Relaxed structures: I4/mmm HfH2(112) on Ia-3 Sc2O3(100)

6 cells of HfH2(112) on 1 of Sc2O3(100), with [1-10] along [001]; the film is strained by +0.9% and +0.8% in the plane and −0.9% along its normal. The learned potential PET-MAD placed the film on the substrate, for up to three pairs of terminations. DFT then relaxed up to 6 Å on each side of the interface, with the rest of the substrate held and the rest of the film rigid, and the same atoms of each slab alone.

The interface (84 H, 42 Hf, 96 O and 64 Sc atoms), relaxed in r2SCAN+rVV10:
286
Lattice="9.8413 0 0 0 9.8413 0 0 0 44.8" pbc="T T F"
O 8.388 6.138 6.527
Sc 4.569 7.184 7.718
Sc 9.37 7.322 7.69
Sc 7.641 4.934 7.905
Sc 2.415 0.118 8.046
O 1.343 8.156 8.239
O 3.66 1.528 8.533
O 6.145 6.564 8.509
O 8.879 3.501 8.595
O 3.496 5.941 8.628
O 6.584 0.968 8.725
O 3.908 8.7 8.743
O 8.446 8.693 8.689
O 6.215 3.91 8.987
O 1.175 1.056 9.144
O 8.749 6.106 9.184
Sc 5.095 0.454 9.738
Sc 7.415 2.397 9.699
Sc 5.031 5.153 9.93
Sc 2.434 7.289 9.919
Sc 2.573 2.319 10.028
Sc 7.355 7.495 9.991
Sc 9.763 9.535 9.979
Sc 9.694 4.529 10.088
O 1.097 6.072 10.842
O 8.801 1.177 10.904
O 3.891 3.724 10.871
O 5.934 8.697 10.871
O 1.532 8.728 11.15
O 3.427 1.044 11.239
O 1.197 3.401 11.2
O 6.449 6.015 11.222
O 6.106 1.559 11.3
O 8.313 3.835 11.285
O 3.746 6.428 11.293
O 8.649 8.365 11.384
Sc 7.33 0.061 12.034
Sc 2.495 4.914 12.021
Sc 4.619 2.433 12.384
Sc 9.478 2.442 12.387
Sc 0.35 7.385 12.384
Sc 5.262 7.389 12.366
Sc 7.369 4.925 12.744
Sc 2.473 9.826 12.721
O 1.17 1.522 13.438
O 6.091 3.399 13.438
O 8.671 6.442 13.438
O 3.75 8.32 13.438
O 8.32 1.066 13.542
O 3.399 3.855 13.542
O 1.522 5.987 13.542
O 6.442 8.775 13.542
O 3.855 1.17 13.893
O 8.775 3.75 13.893
O 5.987 6.091 13.893
O 1.066 8.671 13.893
Sc 0 0.351 14.832
Sc 2.46 2.46 14.832
Sc 7.381 2.46 14.832
Sc 4.921 4.57 14.832
Sc 0 5.272 14.832
Sc 2.46 7.381 14.832
Sc 7.381 7.381 14.832
Sc 4.921 9.49 14.832
O 5.987 1.17 15.771
O 1.066 3.75 15.771
O 3.855 6.091 15.771
O 8.775 8.671 15.771
O 1.522 1.066 16.122
O 6.442 3.855 16.122
O 8.32 5.987 16.122
O 3.399 8.775 16.122
O 8.671 1.522 16.226
O 3.75 3.399 16.226
O 1.17 6.442 16.226
O 6.091 8.32 16.226
Sc 7.381 0 16.941
Sc 2.46 4.921 16.941
Sc 0.351 2.46 17.292
Sc 5.272 2.46 17.292
Sc 4.57 7.381 17.292
Sc 9.49 7.381 17.292
Sc 2.46 0 17.643
Sc 7.381 4.921 17.643
O 3.75 1.522 18.358
O 8.671 3.399 18.358
O 6.091 6.442 18.358
O 1.17 8.32 18.358
O 6.442 1.066 18.462
O 1.522 3.855 18.462
O 3.399 5.987 18.462
O 8.32 8.775 18.462
O 1.066 1.17 18.814
O 5.987 3.75 18.814
O 8.775 6.091 18.814
O 3.855 8.671 18.814
Sc 4.921 0.351 19.753
Sc 2.46 2.46 19.753
Sc 7.381 2.46 19.753
Sc 0 4.57 19.753
Sc 4.921 5.272 19.753
Sc 2.46 7.381 19.753
Sc 7.381 7.381 19.753
Sc 0 9.49 19.753
O 8.775 1.17 20.691
O 3.855 3.75 20.691
O 1.066 6.091 20.691
O 5.987 8.671 20.691
O 3.399 1.066 21.043
O 8.32 3.855 21.043
O 6.442 5.987 21.043
O 1.522 8.775 21.043
O 6.091 1.522 21.147
O 1.17 3.399 21.147
O 3.75 6.442 21.147
O 8.671 8.32 21.147
Sc 7.384 0.014 21.848
Sc 2.475 4.915 21.852
Sc 4.573 2.474 22.211
Sc 9.489 2.456 22.209
Sc 0.352 7.39 22.203
Sc 5.251 7.377 22.19
Sc 2.453 0.01 22.547
Sc 7.387 4.919 22.553
O 8.315 1.083 23.347
O 1.181 1.522 23.312
O 6.093 3.422 23.278
O 1.567 6.016 23.332
O 3.725 8.332 23.307
O 6.398 8.782 23.33
O 3.405 3.854 23.428
O 8.686 6.403 23.361
O 3.837 1.188 23.718
O 8.784 3.759 23.704
O 5.966 6.072 23.69
O 1.087 8.679 23.703
Sc 0.143 5.25 24.595
Sc 7.329 7.406 24.594
Sc 4.866 9.5 24.601
Sc 0.011 0.333 24.65
Sc 2.473 2.461 24.689
Sc 7.414 2.521 24.652
Sc 4.989 4.572 24.723
Sc 2.384 7.433 24.72
O 8.662 8.699 25.316
O 5.978 1.149 25.554
O 1.075 3.697 25.556
O 3.937 6.119 25.635
O 1.147 6.399 25.889
O 5.98 8.331 25.863
O 8.712 1.577 25.96
O 6.412 3.721 26.021
O 1.508 0.907 26.129
O 3.692 3.362 26.146
O 3.391 8.804 26.165
Sc 7.418 9.791 26.37
Sc 2.413 5.096 26.725
Sc 5.26 2.439 26.992
Sc 0.333 2.481 27.107
Hf 4.705 7.344 27.134
H 3.041 6.582 27.801
Hf 2.388 9.805 27.763
O 1.355 4.197 28.18
H 1.311 8.277 28.302
H 3.92 1.391 28.415
H 8.724 4.97 28.36
H 3.874 4.537 28.52
H 6.361 4.94 28.522
H 1.359 1.555 28.602
H 6.453 1.605 28.608
H 6.316 8.228 28.592
H 8.708 8.226 28.556
H 3.876 8.383 28.572
H 8.729 1.615 28.697
Hf 7.596 3.391 28.832
Hf 7.524 6.594 28.759
Hf 2.75 2.939 28.98
Hf 7.572 9.82 29.169
Hf 0.229 4.739 29.933
Hf 0.331 8.073 30.025
Hf 5.084 4.819 30.072
H 1.468 6.385 30.052
H 1.496 9.728 30.078
Hf 5.128 1.486 30.223
H 3.86 6.419 30.161
H 8.922 6.436 30.178
Hf 5.014 8.079 30.193
H 3.907 9.726 30.232
Hf 0.193 1.458 30.268
H 6.329 3.177 30.317
H 8.836 3.154 30.326
H 6.296 6.458 30.287
H 1.386 3.086 30.354
H 4.021 3.125 30.418
H 9.008 9.648 30.422
H 6.169 9.677 30.439
H 1.382 4.733 31.782
H 3.905 4.747 31.821
H 6.313 4.757 31.833
H 8.863 4.751 31.812
Hf 2.632 6.364 31.761
Hf 7.602 6.384 31.843
H 1.422 8.007 31.773
H 3.843 8.003 31.844
H 8.857 8.001 31.839
Hf 2.648 9.665 31.78
H 1.438 1.451 31.879
H 3.891 1.455 31.871
H 6.341 1.476 31.89
H 8.806 1.469 31.899
Hf 2.659 3.13 31.921
Hf 7.58 3.155 31.908
H 6.33 7.995 31.871
Hf 7.579 9.655 31.959
Hf 0.195 1.378 33.471
Hf 5.116 1.378 33.471
H 1.418 3.019 33.471
H 3.893 3.018 33.471
H 6.338 3.019 33.471
H 8.814 3.018 33.471
Hf 0.195 4.658 33.471
Hf 5.116 4.658 33.471
H 1.418 6.299 33.471
H 3.893 6.298 33.471
H 6.338 6.299 33.471
H 8.814 6.298 33.471
Hf 0.195 7.938 33.471
Hf 5.116 7.938 33.471
H 1.418 9.58 33.471
H 3.893 9.579 33.471
H 6.338 9.58 33.471
H 8.814 9.579 33.471
Hf 2.655 2.881 35.043
Hf 7.576 2.881 35.043
Hf 2.655 6.161 35.043
Hf 7.576 6.161 35.043
Hf 2.655 9.441 35.043
Hf 7.576 9.441 35.043
H 1.402 1.253 35.085
H 3.908 1.254 35.084
H 6.323 1.253 35.085
H 8.829 1.254 35.084
H 1.402 4.533 35.085
H 3.908 4.535 35.084
H 6.323 4.533 35.085
H 8.829 4.535 35.084
H 1.402 7.814 35.085
H 3.908 7.815 35.084
H 6.323 7.814 35.085
H 8.829 7.815 35.084
H 1.325 2.805 36.594
H 3.983 2.803 36.597
H 6.246 2.805 36.594
H 8.903 2.803 36.597
H 1.325 6.085 36.594
H 3.983 6.084 36.597
H 6.246 6.085 36.594
H 8.903 6.084 36.597
H 1.325 9.366 36.594
H 3.983 9.364 36.597
H 6.246 9.366 36.594
H 8.903 9.364 36.597
Hf 0.194 1.165 36.773
Hf 5.114 1.165 36.773
Hf 0.194 4.446 36.773
Hf 5.114 4.446 36.773
Hf 0.194 7.726 36.773
Hf 5.114 7.726 36.773
Hf 2.65 2.728 37.971
Hf 7.571 2.728 37.971
Hf 2.65 6.009 37.971
Hf 7.571 6.009 37.971
Hf 2.65 9.289 37.971
Hf 7.571 9.289 37.971
H 1.466 1.104 38.397
H 3.837 1.102 38.392
H 6.386 1.104 38.397
H 8.758 1.102 38.392
H 1.466 4.384 38.397
H 3.837 4.382 38.392
H 6.386 4.384 38.397
H 8.758 4.382 38.392
H 1.466 7.665 38.397
H 3.837 7.663 38.392
H 6.386 7.665 38.397
H 8.758 7.663 38.392

The strained slab of I4/mmm HfH2(112) alone (84 H and 42 Hf atoms), relaxed in r2SCAN+rVV10:
126
Lattice="9.8413 0 0 0 9.8413 0 0 0 23.04" pbc="T T F"
H 1.471 1.679 6.599
H 3.803 1.679 6.6
H 6.392 1.679 6.599
H 8.723 1.679 6.6
H 1.471 4.959 6.599
H 3.803 4.959 6.6
H 6.392 4.959 6.599
H 8.723 4.959 6.6
H 1.471 8.24 6.599
H 3.803 8.24 6.6
H 6.392 8.239 6.599
H 8.723 8.24 6.6
Hf 2.637 0.05 6.956
Hf 7.557 0.05 6.956
Hf 2.637 3.331 6.956
Hf 7.557 3.331 6.956
Hf 2.637 6.611 6.956
Hf 7.557 6.611 6.956
Hf 0.177 1.63 8.186
Hf 5.097 1.63 8.186
Hf 0.176 4.911 8.186
Hf 5.097 4.911 8.186
Hf 0.177 8.191 8.186
Hf 5.097 8.191 8.186
H 1.343 3.269 8.363
H 3.93 3.269 8.363
H 6.264 3.269 8.363
H 8.851 3.269 8.363
H 1.343 6.55 8.363
H 3.93 6.55 8.363
H 6.264 6.55 8.363
H 8.851 6.55 8.363
H 1.343 9.83 8.363
H 3.93 9.83 8.363
H 6.264 9.83 8.363
H 8.851 9.83 8.363
H 1.376 1.543 9.903
H 3.896 1.543 9.903
H 6.297 1.543 9.903
H 8.817 1.543 9.903
Hf 2.636 3.179 9.941
Hf 7.557 3.179 9.94
H 1.376 4.824 9.903
H 3.896 4.824 9.903
H 6.297 4.824 9.903
H 8.816 4.824 9.903
Hf 2.636 6.46 9.94
Hf 7.557 6.46 9.94
H 1.376 8.104 9.903
H 3.896 8.104 9.903
H 6.297 8.104 9.903
H 8.816 8.104 9.903
Hf 2.636 9.74 9.94
Hf 7.557 9.74 9.94
Hf 0.175 1.453 11.525
Hf 5.096 1.453 11.525
H 1.398 3.094 11.524
H 3.873 3.093 11.524
H 6.318 3.094 11.524
H 8.794 3.093 11.524
Hf 0.175 4.734 11.525
Hf 5.096 4.734 11.525
H 1.398 6.375 11.524
H 3.873 6.374 11.524
H 6.318 6.375 11.524
H 8.794 6.374 11.524
Hf 0.175 8.014 11.525
Hf 5.096 8.014 11.525
H 1.398 9.655 11.524
H 3.873 9.654 11.524
H 6.318 9.655 11.524
H 8.794 9.654 11.524
H 1.382 1.329 13.138
H 3.888 1.33 13.137
H 6.303 1.329 13.138
H 8.809 1.33 13.137
Hf 2.635 2.956 13.096
Hf 7.556 2.956 13.096
H 1.382 4.609 13.138
H 3.888 4.61 13.137
H 6.303 4.609 13.138
H 8.809 4.61 13.137
Hf 2.635 6.236 13.096
Hf 7.556 6.236 13.096
H 1.382 7.889 13.138
H 3.888 7.891 13.137
H 6.303 7.889 13.138
H 8.809 7.891 13.137
Hf 2.635 9.517 13.096
Hf 7.556 9.517 13.096
H 1.305 2.88 14.647
H 6.226 2.88 14.647
H 1.305 6.161 14.647
H 6.226 6.161 14.647
H 1.305 9.441 14.647
H 6.226 9.441 14.647
H 3.963 2.879 14.65
H 8.883 2.879 14.65
H 3.963 6.159 14.65
H 8.883 6.159 14.65
H 3.963 9.44 14.65
H 8.883 9.44 14.65
Hf 0.174 1.241 14.826
Hf 5.094 1.241 14.826
Hf 0.174 4.521 14.826
Hf 5.094 4.521 14.826
Hf 0.174 7.802 14.826
Hf 5.094 7.802 14.826
Hf 2.63 2.804 16.024
Hf 7.551 2.804 16.024
Hf 2.63 6.084 16.024
Hf 7.551 6.084 16.024
Hf 2.63 9.364 16.024
Hf 7.551 9.364 16.024
H 1.446 1.179 16.45
H 3.817 1.177 16.445
H 6.366 1.179 16.45
H 8.738 1.177 16.445
H 1.446 4.46 16.45
H 3.817 4.458 16.445
H 6.366 4.46 16.45
H 8.738 4.458 16.445
H 1.446 7.74 16.45
H 3.817 7.738 16.445
H 6.366 7.74 16.45
H 8.738 7.738 16.445

The interface (84 H, 42 Hf, 96 O and 64 Sc atoms), relaxed in r2SCAN+rVV10:
286
Lattice="9.8413 0 0 0 9.8413 0 0 0 48" pbc="T T F"
O 6.272 3.726 7.445
O 8.486 6.121 7.444
Sc 5.436 2.523 8.604
Sc 7.379 4.925 8.561
Sc 9.33 7.316 8.608
Sc 2.461 0.001 9.013
O 3.631 1.706 9.292
O 1.294 8.139 9.291
O 6.395 1.089 9.594
O 8.736 3.509 9.599
O 6.023 6.335 9.598
O 8.369 8.752 9.594
O 1.22 0.989 10.099
O 6.046 3.674 10.116
O 8.712 6.167 10.115
O 3.703 8.853 10.101
Sc 7.507 2.391 10.767
Sc 7.256 7.45 10.768
Sc 5.036 0.363 10.871
Sc 9.727 9.479 10.873
Sc 2.496 2.328 10.966
Sc 9.573 4.614 10.987
Sc 5.191 5.227 10.988
Sc 2.428 7.515 10.967
O 8.817 1.152 11.85
O 3.816 3.744 11.792
O 1.106 6.099 11.791
O 5.946 8.691 11.851
O 1.144 3.413 12.101
O 3.778 6.429 12.102
O 3.425 1.072 12.173
O 1.496 8.77 12.173
O 6.117 1.499 12.301
O 8.262 3.804 12.253
O 6.502 6.04 12.253
O 8.647 8.345 12.301
Sc 2.46 4.919 12.919
Sc 7.38 0 13.004
Sc 9.483 2.446 13.335
Sc 4.604 2.463 13.33
Sc 0.318 7.379 13.33
Sc 5.28 7.397 13.335
Sc 2.46 0 13.704
Sc 7.38 4.921 13.736
O 1.17 1.522 14.395
O 6.091 3.399 14.395
O 8.671 6.442 14.395
O 3.75 8.32 14.395
O 8.32 1.066 14.499
O 3.399 3.855 14.499
O 1.522 5.987 14.499
O 6.442 8.775 14.499
O 3.855 1.17 14.85
O 8.775 3.75 14.85
O 5.987 6.091 14.85
O 1.066 8.671 14.85
Sc 0 0.351 15.789
Sc 2.46 2.46 15.789
Sc 7.381 2.46 15.789
Sc 4.921 4.57 15.789
Sc 0 5.272 15.789
Sc 2.46 7.381 15.789
Sc 7.381 7.381 15.789
Sc 4.921 9.49 15.789
O 5.987 1.17 16.728
O 1.066 3.75 16.728
O 3.855 6.091 16.728
O 8.775 8.671 16.728
O 1.522 1.066 17.079
O 6.442 3.855 17.079
O 8.32 5.987 17.079
O 3.399 8.775 17.079
O 8.671 1.522 17.183
O 3.75 3.399 17.183
O 1.17 6.442 17.183
O 6.091 8.32 17.183
Sc 7.381 0 17.898
Sc 2.46 4.921 17.898
Sc 0.351 2.46 18.249
Sc 5.272 2.46 18.249
Sc 4.57 7.381 18.249
Sc 9.49 7.381 18.249
Sc 2.46 0 18.6
Sc 7.381 4.921 18.6
O 3.75 1.522 19.315
O 8.671 3.399 19.315
O 6.091 6.442 19.315
O 1.17 8.32 19.315
O 6.442 1.066 19.42
O 1.522 3.855 19.42
O 3.399 5.987 19.42
O 8.32 8.775 19.42
O 1.066 1.17 19.771
O 5.987 3.75 19.771
O 8.775 6.091 19.771
O 3.855 8.671 19.771
Sc 4.921 0.351 20.71
Sc 2.46 2.46 20.71
Sc 7.381 2.46 20.71
Sc 0 4.57 20.71
Sc 4.921 5.272 20.71
Sc 2.46 7.381 20.71
Sc 7.381 7.381 20.71
Sc 0 9.49 20.71
O 8.775 1.17 21.648
O 3.855 3.75 21.648
O 1.066 6.091 21.648
O 5.987 8.671 21.648
O 3.399 1.066 22
O 8.32 3.855 22
O 6.442 5.987 22
O 1.522 8.775 22
O 6.091 1.522 22.104
O 1.17 3.399 22.104
O 3.75 6.442 22.104
O 8.671 8.32 22.104
Sc 2.462 4.921 22.759
Sc 7.379 9.84 22.797
Sc 4.563 2.444 23.174
Sc 9.515 2.451 23.174
Sc 0.354 7.398 23.169
Sc 5.242 7.388 23.177
Sc 2.457 0.002 23.52
Sc 7.374 4.92 23.572
O 1.182 1.505 24.233
O 3.728 8.332 24.239
O 8.334 1.056 24.319
O 3.348 3.831 24.26
O 1.574 6.014 24.253
O 6.422 8.783 24.314
O 6.064 3.417 24.385
O 8.685 6.424 24.374
O 3.876 1.161 24.664
O 8.751 3.73 24.678
O 5.995 6.107 24.683
O 1.032 8.681 24.666
Sc 4.716 4.617 25.512
Sc 0.195 5.22 25.483
Sc 7.415 2.311 25.567
Sc 7.335 7.53 25.57
Sc 0.036 0.334 25.672
Sc 2.546 2.392 25.706
Sc 2.362 7.456 25.712
Sc 4.866 9.498 25.673
O 6.137 1.046 26.449
O 1.065 3.681 26.498
O 3.841 6.161 26.53
O 8.604 8.799 26.463
O 1.102 6.324 26.834
O 1.481 1.088 26.94
O 3.776 3.524 26.856
O 3.424 8.752 26.949
O 6.059 8.229 27.041
O 8.671 1.621 27.063
Sc 7.355 0.002 27.617
Sc 2.434 4.935 27.628
Sc 0.494 2.375 27.966
Sc 4.407 7.463 27.987
O 1.826 3.536 29.003
O 2.929 6.427 28.999
H 1.026 1.623 30.641
H 3.438 1.669 30.723
H 6 1.688 30.741
H 8.357 1.693 30.733
H 5.987 4.966 30.733
H 8.366 4.975 30.726
H 5.996 8.248 30.731
H 8.364 8.239 30.731
H 1.118 8.254 30.711
H 3.481 8.34 30.717
H 3.466 4.88 30.834
H 1.093 5.031 30.814
Hf 2.368 6.622 30.849
Hf 2.21 3.314 30.894
Hf 7.189 0.049 31.025
Hf 7.179 3.34 31
Hf 7.168 6.619 31.005
Hf 2.249 0.076 31.079
Hf 4.713 1.66 32.323
Hf 9.643 1.662 32.299
Hf 4.713 4.914 32.343
Hf 9.669 4.952 32.32
Hf 4.732 8.205 32.313
Hf 9.661 8.195 32.299
H 1.034 6.572 32.436
H 8.471 6.559 32.444
H 0.959 0.009 32.486
H 3.561 0.008 32.481
H 5.867 0.009 32.454
H 1.003 3.285 32.469
H 3.515 3.279 32.467
H 5.905 3.291 32.457
H 8.461 3.31 32.453
H 5.908 6.55 32.472
H 3.517 6.565 32.466
H 8.505 9.839 32.454
H 1.008 1.565 34.031
H 3.511 1.564 34.038
H 5.931 1.554 34.027
H 8.447 1.556 34.02
H 1.025 4.848 34.029
H 3.502 4.84 34.037
H 5.946 4.84 34.039
H 8.438 4.838 34.029
H 1.02 8.117 34.026
H 3.516 8.119 34.029
H 5.932 8.122 34.025
H 8.451 8.124 34.016
Hf 2.261 3.209 34.087
Hf 7.189 3.199 34.061
Hf 2.267 6.488 34.084
Hf 7.194 6.484 34.067
Hf 2.264 9.762 34.06
Hf 7.188 9.759 34.052
Hf 4.727 1.452 35.656
Hf 9.648 1.452 35.656
H 1.029 3.093 35.655
H 3.505 3.092 35.655
H 5.949 3.093 35.655
H 8.425 3.092 35.655
Hf 4.727 4.732 35.656
Hf 9.648 4.732 35.656
H 1.029 6.373 35.655
H 3.505 6.372 35.655
H 5.949 6.373 35.655
H 8.425 6.372 35.655
Hf 4.727 8.012 35.656
Hf 9.648 8.012 35.656
H 1.029 9.654 35.655
H 3.505 9.653 35.655
H 5.949 9.654 35.655
H 8.425 9.653 35.655
Hf 2.266 2.955 37.227
Hf 7.187 2.955 37.227
Hf 2.266 6.235 37.227
Hf 7.187 6.235 37.227
Hf 2.266 9.515 37.227
Hf 7.187 9.515 37.227
H 1.013 1.327 37.269
H 3.519 1.328 37.268
H 5.934 1.327 37.269
H 8.44 1.328 37.268
H 1.013 4.607 37.269
H 3.519 4.609 37.268
H 5.934 4.607 37.269
H 8.44 4.609 37.268
H 1.013 7.888 37.269
H 3.519 7.889 37.268
H 5.934 7.888 37.269
H 8.44 7.889 37.268
H 0.936 2.879 38.778
H 3.594 2.877 38.781
H 5.857 2.879 38.778
H 8.514 2.877 38.781
H 0.936 6.159 38.778
H 3.594 6.158 38.781
H 5.857 6.159 38.778
H 8.514 6.158 38.781
H 0.936 9.44 38.778
H 3.594 9.438 38.781
H 5.857 9.44 38.778
H 8.514 9.438 38.781
Hf 4.725 1.24 38.957
Hf 9.646 1.24 38.957
Hf 4.725 4.52 38.957
Hf 9.646 4.52 38.957
Hf 4.725 7.8 38.957
Hf 9.646 7.8 38.957
Hf 2.261 2.802 40.155
Hf 7.182 2.802 40.155
Hf 2.261 6.083 40.155
Hf 7.182 6.083 40.155
Hf 2.261 9.363 40.155
Hf 7.182 9.363 40.155
H 1.077 1.178 40.581
H 3.448 1.176 40.576
H 5.997 1.178 40.581
H 8.369 1.176 40.576
H 1.077 4.458 40.581
H 3.448 4.456 40.576
H 5.997 4.458 40.581
H 8.369 4.456 40.576
H 1.077 7.739 40.581
H 3.448 7.737 40.576
H 5.997 7.739 40.581
H 8.369 7.737 40.576
